Relaxed structures: P-4m2 Ga2AsP(100) [zincblende (110)] on C2/m Al2O3(100)

3 cells of Ga2AsP(100) on 4 of Al2O3(100), with [001] along [001]; the film is strained by +0.9% and −1.1% in the plane and +0.0% along its normal. The learned potential PET-MAD placed the film on the substrate, for up to three pairs of terminations. DFT then relaxed up to 6 Å on each side of the interface, with the rest of the substrate held and the rest of the film rigid, and the same atoms of each slab alone.

The strained slab of P-4m2 Ga2AsP(100) [zincblende (110)] alone (18 As, 36 Ga and 18 P atoms), relaxed in r2SCAN+rVV10:
72
Lattice="0 5.6097 0 -11.6114 0 0 0 0 35.84" pbc="T T F"
P -10.93 1.58 6.954
P -7.06 1.58 6.954
P -3.19 1.58 6.954
Ga -8.995 2.732 7.5
Ga -5.124 2.732 7.5
Ga -1.254 2.732 7.5
Ga -10.926 0.401 9.018
Ga -7.055 0.401 9.017
Ga -3.185 0.401 9.018
As -8.992 4.555 9.061
As -5.121 4.555 9.061
As -1.25 4.555 9.061
P -10.924 1.725 11.015
P -7.054 1.725 11.015
P -3.183 1.725 11.015
Ga -8.988 3.095 11.027
Ga -5.117 3.095 11.027
Ga -1.247 3.095 11.027
Ga -10.925 0.392 12.971
Ga -7.054 0.392 12.971
Ga -3.184 0.392 12.971
As -8.989 4.542 12.971
As -5.119 4.542 12.971
As -1.248 4.542 12.971
P -10.925 1.739 14.927
P -7.054 1.739 14.927
P -3.184 1.739 14.927
Ga -8.989 3.099 14.927
Ga -5.119 3.099 14.927
Ga -1.248 3.099 14.927
Ga -10.925 0.392 16.882
Ga -7.054 0.392 16.882
Ga -3.184 0.392 16.882
As -8.989 4.542 16.882
As -5.119 4.542 16.882
As -1.248 4.542 16.882
P -10.925 1.739 18.838
P -7.054 1.739 18.838
P -3.184 1.739 18.838
Ga -8.989 3.099 18.838
Ga -5.119 3.099 18.838
Ga -1.248 3.099 18.838
Ga -10.925 0.392 20.793
Ga -7.054 0.392 20.793
Ga -3.184 0.392 20.793
As -8.989 4.542 20.793
As -5.119 4.542 20.793
As -1.248 4.542 20.793
P -10.925 1.739 22.749
P -7.054 1.739 22.749
P -3.184 1.739 22.749
Ga -8.989 3.099 22.749
Ga -5.119 3.099 22.749
Ga -1.248 3.099 22.749
Ga -10.92 0.364 24.673
Ga -7.05 0.364 24.673
Ga -3.179 0.364 24.673
As -8.985 4.505 24.731
As -5.115 4.505 24.731
As -1.244 4.505 24.731
P -10.919 1.737 26.62
P -7.048 1.737 26.62
P -3.178 1.737 26.62
Ga -8.982 3.104 26.769
Ga -5.112 3.104 26.769
Ga -1.241 3.104 26.769
Ga -10.924 5.576 28.145
Ga -7.054 5.576 28.145
Ga -3.183 5.576 28.145
As -8.988 4.378 28.886
As -5.118 4.378 28.886
As -1.247 4.378 28.886

The interface (64 Al, 18 As, 36 Ga, 96 O and 18 P atoms), relaxed in r2SCAN+rVV10:
232
Lattice="0 5.6097 0 -11.6114 0 0 0 0 60.48" pbc="T T F"
O -10.16 1.139 7.329
O -7.257 1.139 7.329
O -4.354 1.139 7.329
O -1.451 1.139 7.329
O -10.161 4.311 7.354
O -7.258 4.311 7.354
O -4.355 4.311 7.354
O -1.452 4.311 7.354
Al -8.708 5.534 7.588
Al -5.805 5.534 7.588
Al -2.902 5.534 7.588
Al 0 5.534 7.588
Al -10.159 2.719 8.168
Al -7.256 2.719 8.168
Al -4.354 2.719 8.168
Al -1.451 2.719 8.168
O -8.708 2.703 9.183
O -5.805 2.703 9.183
O -2.902 2.703 9.183
O 0.001 2.703 9.183
O -8.708 5.559 9.407
O -5.805 5.559 9.407
O -2.902 5.559 9.407
O 0.001 5.559 9.407
Al -10.159 5.522 10.373
Al -7.256 5.522 10.373
Al -4.354 5.522 10.373
Al -1.451 5.522 10.373
Al -8.708 2.798 11.065
Al -5.805 2.798 11.065
Al -2.902 2.798 11.065
Al 0.001 2.798 11.065
O -10.159 3.965 11.157
O -7.256 3.965 11.157
O -4.354 3.965 11.157
O -1.451 3.965 11.157
O -10.159 1.454 11.263
O -7.256 1.454 11.263
O -4.353 1.454 11.263
O -1.451 1.454 11.263
O -8.709 2.636 13.011
O -5.806 2.636 13.011
O -2.903 2.636 13.011
O 0 2.636 13.011
O -8.709 0.106 13.139
O -5.806 0.106 13.139
O -2.903 0.106 13.139
O 0 0.106 13.139
Al -10.16 1.284 13.181
Al -7.257 1.284 13.181
Al -4.354 1.284 13.181
Al -1.451 1.284 13.181
Al -8.709 4.162 13.949
Al -5.806 4.162 13.949
Al -2.903 4.162 13.949
Al 0 4.162 13.949
O -10.16 4.113 14.93
O -7.257 4.113 14.93
O -4.354 4.113 14.93
O -1.451 4.113 14.93
O -10.16 1.406 15.039
O -7.257 1.406 15.039
O -4.354 1.406 15.039
O -1.451 1.406 15.039
Al -8.709 1.357 16.021
Al -5.806 1.357 16.021
Al -2.903 1.357 16.021
Al 0 1.357 16.021
Al -10.16 4.235 16.789
Al -7.257 4.235 16.789
Al -4.354 4.235 16.789
Al -1.451 4.235 16.789
O -8.709 5.413 16.831
O -5.806 5.413 16.831
O -2.903 5.413 16.831
O 0 5.413 16.831
O -8.709 2.883 16.959
O -5.806 2.883 16.959
O -2.903 2.883 16.959
O 0 2.883 16.959
O -10.16 4.061 18.712
O -7.257 4.061 18.712
O -4.354 4.061 18.712
O -1.451 4.061 18.712
O -10.16 1.531 18.841
O -7.257 1.531 18.841
O -4.354 1.531 18.841
O -1.451 1.531 18.841
Al -8.709 2.709 18.882
Al -5.806 2.709 18.882
Al -2.903 2.709 18.882
Al 0 2.709 18.882
Al -10.16 5.587 19.65
Al -7.257 5.587 19.65
Al -4.354 5.587 19.65
Al -1.451 5.587 19.65
O -8.709 5.538 20.632
O -5.806 5.538 20.632
O -2.903 5.538 20.632
O 0 5.538 20.632
O -8.709 2.831 20.741
O -5.806 2.831 20.741
O -2.903 2.831 20.741
O 0 2.831 20.741
Al -10.16 2.782 21.723
Al -7.257 2.782 21.723
Al -4.354 2.782 21.723
Al -1.451 2.782 21.723
Al -8.709 0.05 22.491
Al -5.806 0.05 22.491
Al -2.903 0.05 22.491
Al 0 0.05 22.491
O -10.16 1.228 22.533
O -7.257 1.228 22.533
O -4.354 1.228 22.533
O -1.451 1.228 22.533
O -10.16 4.308 22.661
O -7.257 4.308 22.661
O -4.354 4.308 22.661
O -1.451 4.308 22.661
O -8.71 5.482 24.408
O -5.798 5.484 24.415
O -2.901 5.488 24.425
O -0.008 5.486 24.417
O -8.71 2.974 24.519
O -5.797 2.971 24.529
O -2.901 2.966 24.543
O -0.008 2.969 24.532
Al -10.164 4.139 24.597
Al -7.254 4.138 24.595
Al -4.349 4.141 24.608
Al -1.454 4.141 24.61
Al -8.71 1.415 25.294
Al -5.793 1.414 25.313
Al -2.9 1.413 25.341
Al -0.012 1.414 25.32
O -10.159 1.376 26.266
O -7.256 1.376 26.259
O -4.355 1.377 26.308
O -1.45 1.377 26.315
O -10.165 4.24 26.469
O -7.253 4.24 26.465
O -4.349 4.238 26.493
O -1.454 4.238 26.497
Al -11.606 4.221 27.49
Al -8.707 4.22 27.462
Al -5.811 4.22 27.483
Al -2.903 4.22 27.511
Al -10.15 1.397 28.082
Al -7.263 1.397 28.071
Al -4.364 1.399 28.144
Al -1.444 1.4 28.156
O -8.705 0.175 28.312
O -5.825 0.175 28.341
O -11.585 2.639 28.315
O -8.704 2.634 28.269
O -5.831 2.638 28.303
O -2.907 2.641 28.348
O -11.591 0.176 28.35
O -2.906 0.176 28.376
As -4.914 1.865 31.25
As -1.079 1.869 31.245
As -8.81 1.851 31.268
Ga -10.746 3.083 31.936
Ga -6.865 3.079 31.93
Ga -2.998 3.097 31.95
Ga -1.067 0.584 33.348
Ga -8.805 0.58 33.369
Ga -4.928 0.584 33.352
P -10.745 4.826 33.481
P -6.865 4.824 33.477
P -2.998 4.831 33.493
As -8.805 1.987 35.387
As -4.935 1.985 35.379
As -1.063 1.984 35.377
Ga -10.742 3.453 35.433
Ga -6.868 3.454 35.432
Ga -2.998 3.45 35.437
Ga -8.805 0.566 37.362
Ga -4.934 0.566 37.362
Ga -1.063 0.566 37.362
P -10.74 4.816 37.362
P -6.869 4.816 37.362
P -2.999 4.816 37.362
As -8.805 2.01 39.318
As -4.934 2.01 39.318
As -1.064 2.01 39.318
Ga -10.74 3.469 39.318
Ga -6.869 3.469 39.318
Ga -2.999 3.469 39.318
Ga -8.805 0.566 41.273
Ga -4.934 0.566 41.273
Ga -1.063 0.566 41.273
P -10.74 4.816 41.273
P -6.869 4.816 41.273
P -2.999 4.816 41.273
As -8.805 2.01 43.229
As -4.934 2.01 43.229
As -1.064 2.01 43.229
Ga -10.74 3.469 43.229
Ga -6.869 3.469 43.229
Ga -2.999 3.469 43.229
Ga -8.805 0.566 45.184
Ga -4.934 0.566 45.184
Ga -1.063 0.566 45.184
P -10.74 4.816 45.184
P -6.869 4.816 45.184
P -2.999 4.816 45.184
As -8.805 2.01 47.14
As -4.934 2.01 47.14
As -1.064 2.01 47.14
Ga -10.74 3.469 47.14
Ga -6.869 3.469 47.14
Ga -2.999 3.469 47.14
Ga -8.803 0.561 49.084
Ga -4.932 0.561 49.084
Ga -1.062 0.561 49.084
P -10.738 4.799 49.098
P -6.868 4.799 49.098
P -2.997 4.799 49.098
As -8.8 2.02 51.052
As -4.929 2.02 51.052
As -1.059 2.02 51.052
Ga -10.734 3.474 51.097
Ga -6.864 3.474 51.097
Ga -2.993 3.474 51.097
Ga -8.805 0.195 52.612
Ga -4.934 0.195 52.612
Ga -1.064 0.195 52.612
P -10.739 4.653 53.159
P -6.868 4.653 53.159
P -2.998 4.653 53.159

The strained slab of P-4m2 Ga2AsP(100) [zincblende (110)] alone (18 As, 36 Ga and 18 P atoms), relaxed in r2SCAN+rVV10:
72
Lattice="0 5.6097 0 -11.6114 0 0 0 0 35.84" pbc="T T F"
As -8.812 1.846 6.954
As -4.942 1.846 6.955
As -1.071 1.847 6.955
Ga -10.746 3.047 7.692
Ga -6.877 3.047 7.692
Ga -3.006 3.049 7.692
Ga -8.804 0.575 9.071
Ga -4.935 0.575 9.071
Ga -1.064 0.576 9.072
P -10.742 4.818 9.215
P -6.871 4.818 9.215
P -3.001 4.818 9.216
As -8.805 1.98 11.107
As -4.935 1.98 11.107
As -1.065 1.98 11.107
Ga -10.74 3.449 11.163
Ga -6.869 3.45 11.163
Ga -2.999 3.449 11.164
Ga -8.804 0.57 13.089
Ga -4.934 0.57 13.089
Ga -1.063 0.57 13.089
P -10.739 4.82 13.089
P -6.869 4.82 13.089
P -2.998 4.82 13.089
As -8.804 2.013 15.044
As -4.934 2.013 15.044
As -1.063 2.013 15.044
Ga -10.739 3.473 15.044
Ga -6.869 3.473 15.044
Ga -2.999 3.473 15.044
Ga -8.804 0.57 17
Ga -4.934 0.57 17
Ga -1.063 0.57 17
P -10.739 4.82 17
P -6.869 4.82 17
P -2.998 4.82 17
As -8.804 2.013 18.955
As -4.934 2.013 18.955
As -1.063 2.013 18.955
Ga -10.739 3.473 18.955
Ga -6.869 3.473 18.955
Ga -2.999 3.473 18.955
Ga -8.804 0.57 20.911
Ga -4.934 0.57 20.911
Ga -1.063 0.57 20.911
P -10.739 4.82 20.911
P -6.869 4.82 20.911
P -2.998 4.82 20.911
As -8.804 2.013 22.866
As -4.934 2.013 22.866
As -1.063 2.013 22.866
Ga -10.739 3.473 22.866
Ga -6.869 3.473 22.866
Ga -2.999 3.473 22.866
Ga -8.802 0.565 24.811
Ga -4.932 0.565 24.811
Ga -1.061 0.565 24.811
P -10.738 4.803 24.825
P -6.867 4.803 24.825
P -2.997 4.803 24.825
As -8.799 2.024 26.779
As -4.929 2.024 26.779
As -1.058 2.024 26.779
Ga -10.734 3.478 26.823
Ga -6.863 3.478 26.823
Ga -2.993 3.478 26.823
Ga -8.805 0.199 28.338
Ga -4.934 0.199 28.338
Ga -1.064 0.199 28.338
P -10.739 4.657 28.886
P -6.868 4.657 28.886
P -2.998 4.657 28.886
